Relaxed surfaces of AlGeSe3 (P-31m)

Miller indices refer to the conventional cell with roughly a = 6.4 Å, c = 7.5 Å. A slab's termination, or an adsorbate's site, needn't be the most stable one. Unless it was free, the lattice is the bulk crystal's, which may come from another functional.

A (0001) slab (4 Al, 4 Ge and 12 Se atoms), relaxed in r2SCAN+rVV10:
20
Lattice="6.3636 0 0 -3.1818 5.511 0 0 0 23.8815" pbc="T T F"
Se 4.044 0 6.956
Se 1.16 2.009 6.956
Se -2.022 3.502 6.956
Ge 0 0 7.422
Al 3.182 1.837 8.589
Al 0 3.674 8.589
Ge 0 0 9.751
Se 2.315 0 10.224
Se -1.157 2.005 10.224
Se 2.024 3.506 10.224
Se 4.049 0 13.657
Se 1.157 2.005 13.657
Se -2.024 3.506 13.657
Ge 0 0 14.131
Al 3.182 1.837 15.292
Al 0 3.674 15.292
Ge 0 0 16.46
Se 2.319 0 16.926
Se -1.16 2.009 16.926
Se 2.022 3.502 16.926

A (0001) slab with CO added as an adsorbate (4 Al, 1 C, 4 Ge, 1 O and 12 Se atoms), relaxed in r2SCAN+rVV10 with the first 10 atoms held:
22
Lattice="6.3636 0 0 -3.1818 5.511 0 0 0 23.8815" pbc="T T F"
Se 4.044 0 5.706
Se 1.16 2.009 5.706
Se -2.022 3.502 5.706
Ge 0 0 6.172
Al 3.182 1.837 7.339
Al 0 3.674 7.339
Ge 0 0 8.501
Se 2.315 0 8.974
Se -1.157 2.005 8.974
Se 2.024 3.506 8.974
Se 1.175 1.996 12.406
Se -2.007 3.501 12.406
Se 0.888 5.504 12.405
Ge -3.162 5.504 12.892
Al 3.2 1.827 14.036
Al 0.018 3.67 14.036
Ge -3.161 5.504 15.222
Se -1.144 2.005 15.67
Se 2.038 3.492 15.67
Se -0.84 5.504 15.677
C 2.537 5.498 18.586
O 1.642 5.493 19.27
